Relaxed point defects in Al2SbTe (P-3m1)

Each is one defect in a periodic cell, named by the atoms that it adds and removes. Nearby atoms may have rearranged, and its site needn't be the most stable one. Unless it was free, the lattice is the bulk crystal's, which may come from another functional.

One Te vacancy (Al36Sb18Te17), relaxed in r2SCAN+rVV10:
71
Lattice="-12.7275 0 0 6.3637 -11.0223 0 -19.0912 11.0223 15.6715" pbc="T T T"
Al -8.488 -7.347 1.322
Al -4.24 -7.347 1.322
Al 0 -7.346 1.306
Al -10.608 -3.675 1.306
Al -6.364 -3.709 1.275
Al -2.119 -3.675 1.306
Al -12.727 -0.003 1.322
Al -8.515 0.017 1.275
Al -4.212 0.017 1.275
Sb -6.364 -1.225 2.217
Sb -6.364 -8.573 2.316
Sb -2.119 -8.573 2.317
Sb 2.119 -8.573 2.317
Sb -8.486 -4.897 2.317
Sb -4.241 -4.897 2.317
Sb 0 -4.899 2.316
Sb -10.605 -1.227 2.317
Sb -2.122 -1.227 2.317
Al -6.364 -1.225 4.841
Al -12.727 -4.899 4.914
Al -8.48 -4.899 4.918
Al -4.247 -4.899 4.918
Al -14.851 -1.221 4.918
Al -10.604 -1.221 4.918
Al -16.967 2.446 4.918
Al -12.727 2.449 4.911
Al -8.488 2.446 4.918
Te -10.605 -6.124 6.08
Te -6.364 -6.132 6.093
Te -2.122 -6.124 6.08
Te -12.727 -2.448 6.08
Te -8.467 -2.439 6.061
Te -4.261 -2.439 6.061
Te -14.841 1.229 6.093
Te -10.613 1.229 6.093
Te -6.364 1.204 6.061
Te -19.091 -1.225 9.642
Te -19.091 6.124 9.644
Te -14.819 -1.162 9.661
Te -10.636 -1.162 9.661
Te -21.282 2.444 9.661
Te -16.901 2.444 9.661
Te -23.373 6.066 9.661
Te -14.809 6.066 9.661
Al -16.962 -2.454 10.787
Al -8.493 -2.454 10.787
Al -12.727 -2.437 10.794
Al -19.091 1.234 10.787
Al -14.615 1.36 10.776
Al -10.84 1.36 10.776
Al -12.727 4.629 10.776
Al -21.223 4.893 10.794
Al -16.959 4.893 10.794
Sb -23.371 1.246 13.389
Sb -19.091 1.238 13.392
Sb -14.811 1.246 13.389
Sb -25.455 4.856 13.389
Sb -21.217 4.896 13.399
Sb -16.966 4.896 13.399
Sb -27.588 8.566 13.392
Sb -23.322 8.566 13.392
Sb -19.091 8.578 13.399
Al -21.229 0.009 14.346
Al -16.954 0.009 14.346
Al -25.455 7.329 14.346
Al -12.727 -0.005 14.432
Al -23.329 3.677 14.432
Al -19.091 3.687 14.407
Al -14.853 3.677 14.432
Al -21.202 7.342 14.407
Al -16.981 7.342 14.407
